Relaxed structures from a DFT study of interstitial Cu at the inversion domain boundary of the type IDB* on (10-10) in GaN (P63mc)

They can include metastable forms and reference structures, such as a clean host or a free molecule. Learned potentials proposed many of the starting structures, and made any amorphous part.

A guest at one site (CuGa144N144, charge +1), relaxed in r2SCAN:
289
Lattice="9.551 0 0 0 10.3685 0 0 0 33.1744" pbc="T T T"
N 0 3.193 0.881
N 3.184 3.193 0.881
N 6.368 3.193 0.881
Ga 0 5.146 0.883
Ga 3.184 5.146 0.883
Ga 6.368 5.146 0.883
N 0 8.377 0.88
N 3.184 8.377 0.88
N 6.368 8.377 0.88
Ga 0 10.33 0.883
Ga 3.184 10.33 0.883
Ga 6.368 10.33 0.883
N 1.592 0.6 1.796
N 4.776 0.6 1.796
N 7.959 0.6 1.796
Ga 1.592 2.553 1.796
Ga 4.776 2.553 1.796
Ga 7.959 2.553 1.796
N 1.592 5.785 1.797
N 4.776 5.785 1.797
N 7.959 5.785 1.797
Ga 1.592 7.737 1.796
Ga 4.776 7.737 1.796
Ga 7.959 7.737 1.796
N 1.592 3.192 3.633
N 4.776 3.192 3.633
N 7.959 3.192 3.633
Ga 1.592 5.146 3.635
Ga 4.776 5.146 3.635
Ga 7.959 5.146 3.635
N 1.592 8.376 3.634
N 4.776 8.376 3.634
N 7.959 8.376 3.634
Ga 1.592 10.33 3.634
Ga 4.776 10.33 3.634
Ga 7.959 10.33 3.634
N 0 0.598 4.55
N 3.184 0.598 4.549
N 6.368 0.598 4.549
Ga 0 2.547 4.539
Ga 3.184 2.547 4.539
Ga 6.368 2.547 4.539
Ga 0 7.731 4.54
Ga 3.184 7.731 4.54
Ga 6.368 7.731 4.54
N 0 5.783 4.55
N 3.184 5.783 4.55
N 6.368 5.783 4.55
N 0 3.199 6.382
N 3.184 3.199 6.382
N 6.368 3.199 6.381
Ga 0 5.143 6.392
Ga 3.184 5.143 6.392
Ga 6.368 5.143 6.392
N 0 8.383 6.383
N 3.184 8.383 6.383
N 6.368 8.383 6.383
Ga 0 10.326 6.391
Ga 3.184 10.326 6.391
Ga 6.368 10.326 6.391
N 1.592 0.586 7.274
N 4.776 0.586 7.272
N 7.959 0.586 7.274
Ga 1.592 2.567 7.26
Ga 4.776 2.567 7.259
Ga 7.96 2.567 7.26
N 1.592 5.77 7.276
N 4.776 5.77 7.275
N 7.959 5.77 7.276
Ga 1.592 7.751 7.262
Ga 4.776 7.751 7.261
Ga 7.959 7.751 7.262
Ga 1.592 0.651 9.212
Ga 4.776 0.652 9.21
Ga 7.959 0.651 9.212
N 1.592 2.632 9.211
N 4.776 2.633 9.209
N 7.96 2.632 9.211
Ga 1.592 5.836 9.214
Ga 4.776 5.836 9.213
Ga 7.96 5.836 9.214
N 1.592 7.817 9.213
N 4.776 7.817 9.212
N 7.96 7.817 9.213
N 0 0.022 10.104
N 3.185 0.022 10.103
N 6.367 0.022 10.103
Ga 0 3.263 10.08
Ga 3.184 3.263 10.078
Ga 6.367 3.263 10.078
N 0 5.206 10.107
N 3.184 5.207 10.106
N 6.367 5.207 10.106
Ga 0 8.446 10.084
Ga 3.184 8.446 10.083
Ga 6.367 8.446 10.083
Ga 0 0.676 11.933
Ga 3.186 0.676 11.931
Ga 6.365 0.676 11.931
N 0 2.625 11.936
N 3.185 2.625 11.932
N 6.366 2.625 11.932
Ga 0 5.861 11.937
Ga 3.184 5.862 11.935
Ga 6.367 5.862 11.935
N 0 7.81 11.941
N 3.185 7.81 11.939
N 6.367 7.81 11.939
N 1.595 0.033 12.85
N 7.957 0.033 12.85
Ga 1.595 3.265 12.832
Ga 4.776 3.265 12.833
Ga 7.956 3.265 12.832
Ga 1.594 8.447 12.842
Ga 4.776 8.448 12.844
Ga 7.958 8.447 12.842
N 4.776 0.033 12.856
N 1.593 5.218 12.857
N 4.776 5.219 12.857
N 7.958 5.218 12.857
Ga 1.603 0.676 14.671
Ga 4.776 0.675 14.683
Ga 7.949 0.676 14.671
N 1.598 2.629 14.684
N 4.776 2.627 14.681
N 7.954 2.629 14.684
Ga 1.598 5.861 14.683
Ga 4.776 5.864 14.683
Ga 7.954 5.861 14.683
N 1.598 7.811 14.693
N 4.776 7.816 14.696
N 7.953 7.811 14.693
N 0 0.017 15.571
N 3.184 0.042 15.616
N 6.368 0.042 15.616
Ga 0 3.28 15.558
Ga 3.193 3.272 15.584
Ga 6.359 3.272 15.584
N 0 5.227 15.612
N 3.186 5.223 15.617
N 6.365 5.224 15.617
Ga 0 8.43 15.59
Ga 3.186 8.457 15.604
Ga 6.366 8.457 15.604
Ga 0 0.595 17.374
Ga 3.189 0.672 17.448
Ga 6.363 0.672 17.448
N 0 2.647 17.397
N 3.21 2.628 17.434
N 6.341 2.628 17.434
Ga 0 5.872 17.44
Ga 3.202 5.884 17.441
Ga 6.349 5.884 17.441
N 0 7.822 17.452
N 3.191 7.826 17.454
N 6.36 7.826 17.454
Ga 1.691 3.357 18.313
Ga 7.861 3.357 18.313
N 1.6 0.026 18.378
N 4.776 0.046 18.386
N 7.951 0.026 18.378
Ga 4.776 3.274 18.38
N 4.776 5.224 18.381
N 1.601 5.264 18.377
N 7.95 5.264 18.377
Ga 1.597 8.435 18.376
Ga 7.954 8.435 18.376
Ga 4.776 8.461 18.381
Cu 0 2.033 19.294
Ga 4.776 0.674 20.227
N 4.776 2.628 20.221
Ga 1.602 5.867 20.235
Ga 4.776 5.858 20.224
Ga 7.949 5.867 20.235
N 1.596 7.818 20.225
N 4.776 7.807 20.217
N 7.955 7.818 20.225
Ga 1.654 0.592 20.269
Ga 7.897 0.592 20.269
N 1.637 2.644 20.251
N 7.914 2.644 20.251
N 0 0.021 21.159
N 3.216 0.013 21.172
N 6.335 0.013 21.172
Ga 3.214 3.282 21.171
Ga 6.338 3.282 21.171
N 3.187 5.225 21.151
N 6.364 5.225 21.151
N 0 5.26 21.159
Ga 0 8.434 21.151
Ga 3.196 8.43 21.154
Ga 6.355 8.43 21.154
Ga 0 3.354 21.267
Ga 0 0.665 23.016
Ga 3.191 0.67 23.024
Ga 6.361 0.67 23.024
N 0 2.613 23.022
N 3.188 2.614 22.993
N 6.363 2.614 22.993
Ga 0 5.875 23.033
Ga 3.186 5.854 23.014
Ga 6.366 5.854 23.014
N 0 7.809 22.991
N 3.185 7.797 22.988
N 6.366 7.797 22.988
N 1.594 0.045 23.883
N 4.776 0.038 23.893
N 7.957 0.045 23.883
Ga 1.604 3.243 23.903
Ga 4.776 3.243 23.898
Ga 7.947 3.243 23.903
N 1.593 5.223 23.884
N 4.776 5.222 23.884
N 7.959 5.223 23.884
Ga 1.596 8.433 23.884
Ga 4.776 8.426 23.888
Ga 7.956 8.433 23.884
N 1.595 3.18 25.831
N 4.776 3.179 25.829
N 7.957 3.18 25.831
Ga 1.593 5.161 25.843
Ga 4.776 5.161 25.842
Ga 7.958 5.161 25.843
N 1.593 8.363 25.819
N 4.776 8.36 25.823
N 7.959 8.363 25.819
Ga 1.592 10.343 25.842
Ga 4.776 10.34 25.847
Ga 7.959 10.343 25.842
N 0 0.607 26.714
N 3.183 0.606 26.717
N 6.368 0.606 26.717
Ga 3.186 2.549 26.718
Ga 6.366 2.549 26.718
Ga 0 2.55 26.715
N 0 5.792 26.714
N 3.184 5.792 26.716
N 6.367 5.792 26.716
Ga 0 7.737 26.709
Ga 3.183 7.735 26.711
Ga 6.368 7.735 26.711
N 0 3.191 28.549
N 0 8.375 28.546
N 3.184 8.375 28.548
N 6.368 8.375 28.548
N 3.184 3.191 28.552
N 6.367 3.191 28.552
Ga 0 5.14 28.564
Ga 3.184 5.14 28.565
Ga 6.367 5.14 28.565
Ga 0 10.324 28.564
Ga 3.183 10.323 28.566
Ga 6.368 10.323 28.566
N 1.591 0.6 29.465
N 4.776 0.6 29.465
N 7.96 0.6 29.465
Ga 1.592 2.554 29.472
Ga 4.776 2.553 29.473
Ga 7.96 2.554 29.472
N 1.592 5.785 29.465
N 4.776 5.785 29.465
N 7.96 5.785 29.465
Ga 1.592 7.738 29.469
Ga 4.776 7.738 29.47
Ga 7.96 7.738 29.469
N 1.592 3.193 31.303
N 4.776 3.193 31.304
N 7.96 3.193 31.303
Ga 1.592 5.145 31.309
Ga 4.776 5.145 31.309
Ga 7.959 5.145 31.309
N 1.592 8.377 31.301
N 4.776 8.377 31.302
N 7.96 8.377 31.301
Ga 1.592 10.329 31.309
Ga 4.776 10.329 31.309
Ga 7.96 10.329 31.309
N 0 0.601 32.218
N 3.184 0.601 32.218
N 6.368 0.601 32.218
Ga 0 2.553 32.222
Ga 3.184 2.553 32.223
Ga 6.368 2.553 32.223
N 0 5.785 32.218
N 3.184 5.785 32.218
N 6.368 5.785 32.218
Ga 0 7.738 32.221
Ga 3.184 7.738 32.221
Ga 6.368 7.738 32.221

A guest at one site (CuGa144N144, charge +1), relaxed in r2SCAN:
289
Lattice="9.551 0 0 0 10.3685 0 0 0 33.1744" pbc="T T T"
N 0.001 3.193 0.868
N 3.184 3.193 0.868
N 6.368 3.194 0.866
Ga 0 5.146 0.864
Ga 3.184 5.146 0.864
Ga 6.368 5.146 0.863
N 0 8.377 0.87
N 3.184 8.377 0.87
N 6.368 8.377 0.869
Ga 0 10.33 0.861
Ga 3.184 10.33 0.861
Ga 6.368 10.33 0.859
N 1.592 0.6 1.784
N 4.777 0.601 1.783
N 7.959 0.601 1.783
Ga 1.592 2.553 1.773
Ga 4.776 2.553 1.772
Ga 7.959 2.553 1.772
N 1.592 5.784 1.789
N 4.776 5.785 1.787
N 7.96 5.785 1.787
Ga 1.592 7.736 1.777
Ga 4.776 7.737 1.776
Ga 7.959 7.737 1.776
N 1.592 3.192 3.62
N 4.777 3.193 3.617
N 7.958 3.193 3.617
Ga 1.592 5.146 3.619
Ga 4.777 5.147 3.618
Ga 7.959 5.147 3.618
N 1.592 8.375 3.624
N 4.776 8.376 3.623
N 7.959 8.376 3.623
Ga 1.592 10.328 3.612
Ga 4.779 10.329 3.61
Ga 7.957 10.329 3.61
N 3.186 0.6 4.533
N 6.368 0.599 4.54
N 9.549 0.6 4.533
Ga 3.187 2.55 4.512
Ga 6.368 2.548 4.514
Ga 9.548 2.55 4.512
N 0 5.78 4.546
N 3.184 5.78 4.546
N 6.368 5.783 4.544
Ga 0 7.728 4.521
Ga 3.185 7.728 4.521
Ga 6.368 7.732 4.522
N 3.188 3.197 6.366
N 6.368 3.202 6.362
N 9.547 3.197 6.366
Ga 3.185 5.145 6.384
Ga 6.368 5.147 6.381
Ga 9.55 5.145 6.384
N 3.185 8.381 6.373
N 6.368 8.385 6.372
N 9.55 8.381 6.373
Ga 3.201 10.319 6.358
Ga 6.368 10.327 6.376
Ga 9.535 10.319 6.358
N 1.592 0.575 7.236
Ga 1.592 2.555 7.213
Ga 4.782 2.563 7.233
Ga 7.953 2.563 7.233
Ga 1.592 7.752 7.247
N 4.776 0.586 7.271
N 7.96 0.586 7.271
N 1.592 5.774 7.276
N 4.777 5.774 7.278
N 7.958 5.774 7.278
Ga 4.778 7.757 7.251
Ga 7.957 7.757 7.251
Ga 1.592 0.514 9.125
N 1.592 2.732 9.139
Ga 4.781 0.653 9.209
Ga 7.954 0.653 9.209
N 4.801 2.637 9.19
N 7.934 2.637 9.19
Ga 1.592 5.859 9.211
Ga 4.797 5.872 9.214
Ga 7.938 5.872 9.214
N 1.592 7.843 9.208
N 4.786 7.838 9.207
N 7.949 7.838 9.207
Ga 3.275 3.367 10.016
Ga 9.461 3.367 10.016
N 3.196 0.011 10.109
N 6.368 0.04 10.12
N 9.54 0.011 10.109
Ga 6.368 3.272 10.101
N 6.368 5.214 10.121
N 3.196 5.268 10.117
N 9.54 5.268 10.117
Ga 3.194 8.426 10.103
Ga 9.541 8.426 10.103
Ga 6.368 8.463 10.103
Cu 1.592 2.004 10.971
N 6.368 7.81 11.947
Ga 3.242 0.604 12.004
Ga 9.493 0.604 12.004
Ga 6.368 0.683 11.961
N 3.216 2.646 11.972
N 6.368 2.631 11.95
N 9.519 2.646 11.972
Ga 3.194 5.874 11.976
Ga 6.368 5.864 11.964
Ga 9.541 5.874 11.976
N 3.188 7.82 11.959
N 9.547 7.82 11.959
N 1.592 0.023 12.891
N 4.806 0.017 12.899
N 7.929 0.017 12.899
Ga 4.8 3.275 12.9
Ga 7.935 3.275 12.9
N 4.779 5.224 12.882
N 7.956 5.223 12.882
N 1.592 5.256 12.889
Ga 1.592 8.432 12.889
Ga 4.788 8.429 12.89
Ga 7.947 8.429 12.89
Ga 1.592 3.34 12.987
Ga 1.592 0.671 14.739
Ga 4.782 0.675 14.745
Ga 7.953 0.675 14.745
N 4.779 2.627 14.724
N 7.957 2.627 14.724
Ga 4.778 5.859 14.735
Ga 7.957 5.859 14.735
N 1.592 7.82 14.726
N 4.777 7.809 14.723
N 7.958 7.809 14.723
N 1.592 2.627 14.753
Ga 1.592 5.877 14.751
N 3.186 0.037 15.64
N 6.368 0.032 15.649
N 9.549 0.037 15.64
N -0.001 5.219 15.64
N 3.185 5.219 15.64
N 6.368 5.217 15.641
Ga 3.195 3.268 15.666
Ga 6.368 3.267 15.659
Ga 9.541 3.268 15.666
Ga 6.368 8.448 15.653
Ga 3.187 8.453 15.65
Ga 9.548 8.453 15.65
Ga -0.001 0.672 17.492
Ga 3.185 0.672 17.492
Ga 6.368 0.672 17.496
N 3.186 2.624 17.485
N 6.368 2.624 17.483
N 9.549 2.624 17.485
Ga 3.185 5.858 17.491
Ga 6.368 5.857 17.49
Ga 9.55 5.858 17.491
N 0 7.811 17.476
N 3.185 7.811 17.476
N 6.368 7.809 17.479
N 1.592 0.033 18.394
N 4.775 0.032 18.397
N 7.96 0.032 18.397
Ga 1.592 3.266 18.407
Ga 4.777 3.265 18.41
Ga 7.958 3.265 18.41
N 1.592 5.218 18.394
N 4.776 5.217 18.396
N 7.959 5.217 18.396
Ga 1.592 8.449 18.402
Ga 4.776 8.448 18.404
Ga 7.959 8.448 18.404
Ga 1.592 0.669 20.243
Ga 4.776 0.669 20.245
Ga 7.96 0.669 20.245
N 1.592 2.623 20.234
N 4.776 2.623 20.236
N 7.959 2.623 20.236
Ga 1.592 5.854 20.243
Ga 4.776 5.854 20.244
Ga 7.959 5.854 20.244
N 1.592 7.808 20.231
N 4.776 7.807 20.233
N 7.96 7.807 20.233
N 0.001 0.032 21.149
N 3.183 0.032 21.149
N 6.368 0.031 21.15
N 0.001 5.216 21.149
N 3.184 5.216 21.149
N 6.368 5.216 21.149
Ga 0.001 8.451 21.148
Ga 3.184 8.451 21.148
Ga 6.368 8.451 21.149
Ga 0.001 3.267 21.15
Ga 3.184 3.267 21.15
Ga 6.368 3.267 21.152
Ga 0.001 0.67 23.001
Ga 3.184 0.67 23.001
Ga 6.368 0.67 23.002
N 0 2.614 22.983
N 3.184 2.614 22.983
N 6.368 2.614 22.984
Ga 0 5.854 23.001
Ga 3.184 5.854 23.001
Ga 6.368 5.854 23.002
N 0 7.798 22.981
N 3.184 7.798 22.981
N 6.368 7.798 22.982
N 1.592 0.041 23.874
N 4.776 0.041 23.874
N 7.96 0.041 23.874
Ga 1.592 3.245 23.871
Ga 4.776 3.244 23.871
Ga 7.96 3.244 23.871
N 1.592 5.225 23.874
N 4.776 5.225 23.874
N 7.96 5.225 23.874
Ga 1.592 8.429 23.87
Ga 4.776 8.429 23.87
Ga 7.96 8.429 23.87
N 1.592 3.18 25.813
N 4.776 3.18 25.813
N 7.96 3.18 25.813
Ga 1.592 5.161 25.822
Ga 4.776 5.161 25.822
Ga 7.96 5.161 25.822
N 1.592 8.364 25.812
N 4.776 8.364 25.812
N 7.96 8.364 25.812
Ga 1.592 10.345 25.822
Ga 4.776 10.345 25.822
Ga 7.96 10.345 25.822
N 0 0.608 26.704
N 3.184 0.608 26.704
N 6.368 0.608 26.704
Ga 0 2.552 26.692
Ga 3.184 2.552 26.692
Ga 6.368 2.552 26.691
N 0 5.792 26.704
N 3.184 5.792 26.704
N 6.368 5.792 26.704
Ga 0 7.736 26.692
Ga 3.184 7.736 26.692
Ga 6.368 7.736 26.691
N 0 3.192 28.537
N 3.184 3.192 28.537
N 6.368 3.192 28.537
Ga 0 5.141 28.544
Ga 3.184 5.141 28.544
Ga 6.368 5.141 28.544
N 0 8.376 28.537
N 3.184 8.376 28.537
N 6.368 8.376 28.537
Ga 0 10.325 28.543
Ga 3.184 10.325 28.543
Ga 6.368 10.325 28.543
Ga 1.592 2.555 29.448
Ga 4.776 2.555 29.448
Ga 7.96 2.555 29.448
Ga 1.592 7.739 29.449
Ga 4.776 7.739 29.449
Ga 7.96 7.739 29.449
N 1.592 0.601 29.453
N 4.776 0.601 29.452
N 7.96 0.601 29.452
N 1.592 5.785 29.454
N 4.776 5.785 29.454
N 7.96 5.785 29.454
N 1.592 3.193 31.29
N 4.776 3.193 31.289
N 7.96 3.193 31.289
Ga 1.592 5.146 31.288
Ga 4.776 5.146 31.288
Ga 7.96 5.146 31.288
N 1.592 8.377 31.291
N 4.776 8.377 31.29
N 7.96 8.377 31.29
Ga 1.592 10.33 31.287
Ga 4.776 10.33 31.286
Ga 7.96 10.33 31.286
N 0 0.601 32.206
N 3.184 0.601 32.206
N 6.368 0.602 32.204
Ga 0 2.554 32.199
Ga 3.184 2.554 32.199
Ga 6.368 2.554 32.198
N 0 5.786 32.208
N 3.184 5.786 32.208
N 6.368 5.786 32.207
Ga 0 7.738 32.201
Ga 3.184 7.738 32.201
Ga 6.368 7.738 32.2

A guest at one site (CuGa144N144, charge +1), relaxed in r2SCAN:
289
Lattice="9.551 0 0 0 10.3685 0 0 0 33.1744" pbc="T T T"
N 0.004 3.196 0.866
N 3.186 3.196 0.866
N 6.37 3.196 0.866
Ga 0.003 5.149 0.859
Ga 3.187 5.149 0.859
Ga 6.37 5.148 0.857
N 0.003 8.381 0.866
N 3.187 8.381 0.866
N 6.37 8.381 0.864
Ga 0.003 10.333 0.859
Ga 3.187 10.333 0.859
Ga 6.37 10.333 0.858
N 1.595 0.604 1.783
N 4.779 0.604 1.781
N 7.962 0.604 1.781
Ga 1.595 2.556 1.774
Ga 4.778 2.555 1.771
Ga 7.963 2.555 1.771
N 1.595 5.788 1.782
N 4.779 5.788 1.779
N 7.962 5.788 1.779
Ga 1.595 7.74 1.772
Ga 4.779 7.74 1.77
Ga 7.962 7.74 1.77
N 1.595 3.197 3.621
N 4.778 3.195 3.618
N 7.963 3.195 3.618
Ga 1.595 5.15 3.611
Ga 4.78 5.149 3.607
Ga 7.96 5.149 3.607
N 1.595 8.38 3.62
N 4.78 8.38 3.616
N 7.961 8.38 3.616
Ga 1.595 10.334 3.612
Ga 4.779 10.333 3.61
Ga 7.962 10.333 3.61
N 0.003 0.604 4.535
N 3.187 0.604 4.535
N 6.37 0.601 4.535
Ga 6.37 2.55 4.513
Ga 0.003 2.552 4.517
Ga 3.187 2.552 4.517
N 0 5.785 4.532
N 3.19 5.785 4.532
N 6.37 5.785 4.534
Ga 0 7.734 4.512
Ga 3.19 7.734 4.512
Ga 6.37 7.734 4.517
N 0.001 3.201 6.374
N 3.189 3.201 6.374
N 6.37 3.201 6.364
Ga 3.196 5.146 6.363
Ga 6.37 5.146 6.367
Ga 9.545 5.146 6.363
N 3.196 8.393 6.361
N 6.371 8.384 6.368
N 9.545 8.393 6.361
Ga -0.001 10.334 6.368
Ga 3.191 10.334 6.368
Ga 6.37 10.325 6.367
Ga 1.595 2.561 7.24
Ga 4.786 2.558 7.236
Ga 7.955 2.558 7.236
N 1.595 5.8 7.219
Ga 1.595 7.792 7.216
Ga 4.78 7.759 7.247
Ga 7.961 7.759 7.247
N 1.595 0.581 7.265
N 4.781 0.581 7.264
N 7.96 0.582 7.264
N 4.782 5.776 7.263
N 7.959 5.776 7.263
Ga 1.595 5.912 9.114
Ga 1.595 0.632 9.204
Ga 4.791 0.628 9.201
Ga 7.95 0.628 9.201
N 1.595 2.622 9.201
N 4.813 2.612 9.191
N 7.928 2.612 9.191
Ga 4.806 5.848 9.195
Ga 7.935 5.848 9.195
N 4.781 7.823 9.207
N 7.959 7.823 9.207
N 1.595 7.856 9.188
N -0.001 0.03 10.108
N 3.191 0.03 10.109
N 6.37 0.019 10.117
Ga 3.248 3.187 10.05
Ga 9.493 3.187 10.05
Ga 6.37 3.265 10.102
N 3.22 5.222 10.083
N 6.37 5.209 10.119
N 9.521 5.222 10.084
Ga 6.37 8.447 10.099
Ga 3.194 8.456 10.085
Ga 9.547 8.456 10.085
Cu 1.595 4.572 11.083
N 6.37 2.636 11.949
Ga 3.192 0.659 11.959
Ga 6.37 0.686 11.955
Ga 9.549 0.659 11.959
N 3.193 2.617 11.955
N 9.548 2.617 11.955
Ga 3.277 5.949 12.026
Ga 6.37 5.868 11.961
Ga 9.463 5.949 12.026
N 6.37 7.815 11.95
N 3.194 7.854 11.952
N 9.547 7.854 11.952
N 1.595 0.044 12.881
N 4.786 0.047 12.877
N 7.955 0.047 12.877
Ga 4.782 3.261 12.883
Ga 7.958 3.261 12.883
N 1.595 5.241 12.945
N 4.802 5.219 12.897
N 7.939 5.219 12.897
Ga 1.595 8.461 12.89
Ga 4.796 8.472 12.887
Ga 7.945 8.472 12.887
Ga 1.595 3.168 12.973
Ga 1.595 0.648 14.746
Ga 4.78 0.679 14.727
Ga 7.96 0.679 14.727
N 4.778 2.632 14.717
N 7.963 2.632 14.717
Ga 4.787 5.863 14.748
Ga 7.954 5.863 14.748
N 1.595 7.819 14.721
N 4.78 7.814 14.714
N 7.961 7.814 14.714
N 1.595 2.603 14.773
Ga 1.595 5.873 14.782
N 3.194 0.032 15.64
N 6.37 0.038 15.636
N 9.547 0.032 15.64
Ga 6.37 8.454 15.649
Ga 3.2 3.267 15.667
Ga 6.37 3.265 15.65
Ga 9.541 3.267 15.667
N 3.193 5.219 15.651
N 6.37 5.218 15.65
N 9.548 5.219 15.651
Ga 3.193 8.451 15.65
Ga 9.548 8.451 15.651
Ga 0.001 0.671 17.49
Ga 3.189 0.671 17.49
Ga 6.37 0.672 17.486
N 0 2.624 17.486
N 3.19 2.624 17.486
N 6.37 2.625 17.477
Ga 0 5.858 17.501
Ga 3.19 5.858 17.501
Ga 6.37 5.858 17.497
N 0.002 7.809 17.477
N 3.188 7.809 17.477
N 6.37 7.81 17.475
N 1.595 0.033 18.392
N 4.78 0.033 18.394
N 7.961 0.033 18.394
Ga 1.595 3.264 18.407
Ga 4.782 3.264 18.409
Ga 7.959 3.264 18.409
N 1.595 5.216 18.397
N 4.781 5.216 18.401
N 7.96 5.216 18.401
Ga 1.595 8.449 18.401
Ga 4.78 8.45 18.403
Ga 7.961 8.45 18.403
Ga 1.595 0.669 20.241
Ga 4.779 0.669 20.242
Ga 7.962 0.669 20.242
N 1.595 2.623 20.234
N 4.78 2.623 20.235
N 7.961 2.623 20.235
Ga 1.595 5.854 20.245
Ga 4.779 5.855 20.247
Ga 7.962 5.855 20.247
N 1.595 7.808 20.23
N 4.779 7.808 20.231
N 7.962 7.808 20.231
N 0.003 0.032 21.147
N 3.187 0.032 21.147
N 6.37 0.032 21.148
Ga 0.003 3.267 21.149
Ga 3.187 3.267 21.149
N 0.003 5.216 21.15
N 3.187 5.216 21.15
Ga 0.003 8.452 21.147
Ga 3.187 8.452 21.147
Ga 6.37 8.452 21.148
Ga 6.37 3.267 21.152
N 6.37 5.216 21.152
Ga 0.003 0.671 22.999
Ga 3.187 0.671 22.999
Ga 6.37 0.671 23
N 0.003 2.614 22.982
N 3.187 2.614 22.982
N 6.37 2.614 22.983
Ga 0.003 5.855 23.001
Ga 3.187 5.855 23.001
Ga 6.37 5.855 23.003
N 0.003 7.799 22.98
N 3.187 7.799 22.98
N 6.37 7.799 22.981
N 1.595 0.041 23.872
N 4.778 0.041 23.872
N 7.963 0.041 23.872
Ga 1.595 3.245 23.87
Ga 4.778 3.245 23.871
Ga 7.963 3.245 23.871
N 1.595 5.226 23.874
N 4.778 5.226 23.874
N 7.963 5.226 23.874
Ga 1.595 8.43 23.869
Ga 4.778 8.43 23.869
Ga 7.963 8.43 23.869
N 1.595 3.181 25.811
N 4.779 3.181 25.812
N 7.962 3.181 25.812
Ga 1.595 5.162 25.821
Ga 4.779 5.162 25.821
Ga 7.962 5.162 25.821
N 1.595 8.365 25.81
N 4.779 8.365 25.81
N 7.962 8.365 25.81
Ga 1.595 10.346 25.82
Ga 4.779 10.346 25.82
Ga 7.962 10.346 25.82
N 0.003 0.609 26.702
N 3.187 0.609 26.702
N 6.37 0.609 26.702
Ga 0.003 2.553 26.691
Ga 3.187 2.553 26.691
Ga 6.37 2.553 26.691
N 0.003 5.794 26.702
N 3.187 5.794 26.702
N 6.37 5.794 26.702
Ga 0.003 7.737 26.69
Ga 3.187 7.737 26.69
Ga 6.37 7.737 26.69
N 0.003 3.193 28.535
N 3.187 3.193 28.535
N 6.37 3.193 28.535
Ga 0.003 5.142 28.542
Ga 3.187 5.142 28.542
Ga 6.37 5.142 28.542
N 0.003 8.378 28.534
N 3.187 8.378 28.534
N 6.37 8.378 28.535
Ga 0.003 10.327 28.541
Ga 3.187 10.327 28.541
Ga 6.37 10.327 28.541
Ga 1.595 2.556 29.447
Ga 4.779 2.556 29.447
Ga 7.962 2.556 29.447
Ga 1.595 7.741 29.447
Ga 4.779 7.741 29.446
Ga 7.962 7.741 29.446
N 1.595 0.603 29.45
N 4.779 0.603 29.45
N 7.962 0.603 29.45
N 1.595 5.787 29.451
N 4.778 5.787 29.45
N 7.962 5.787 29.45
N 1.595 3.196 31.288
N 4.778 3.196 31.288
N 7.963 3.196 31.288
Ga 1.595 5.148 31.285
Ga 4.778 5.148 31.284
Ga 7.963 5.148 31.284
N 1.595 8.38 31.287
N 4.778 8.38 31.287
N 7.963 8.38 31.287
Ga 1.595 10.332 31.285
Ga 4.778 10.332 31.285
Ga 7.962 10.332 31.285
N 0.003 0.604 32.203
N 3.187 0.604 32.203
N 6.37 0.604 32.203
Ga 0.003 2.556 32.198
Ga 3.187 2.556 32.198
Ga 6.371 2.556 32.198
N 0.003 5.788 32.203
N 3.187 5.788 32.203
N 6.37 5.788 32.202
Ga 0.003 7.741 32.198
Ga 3.187 7.741 32.198
Ga 6.371 7.741 32.196
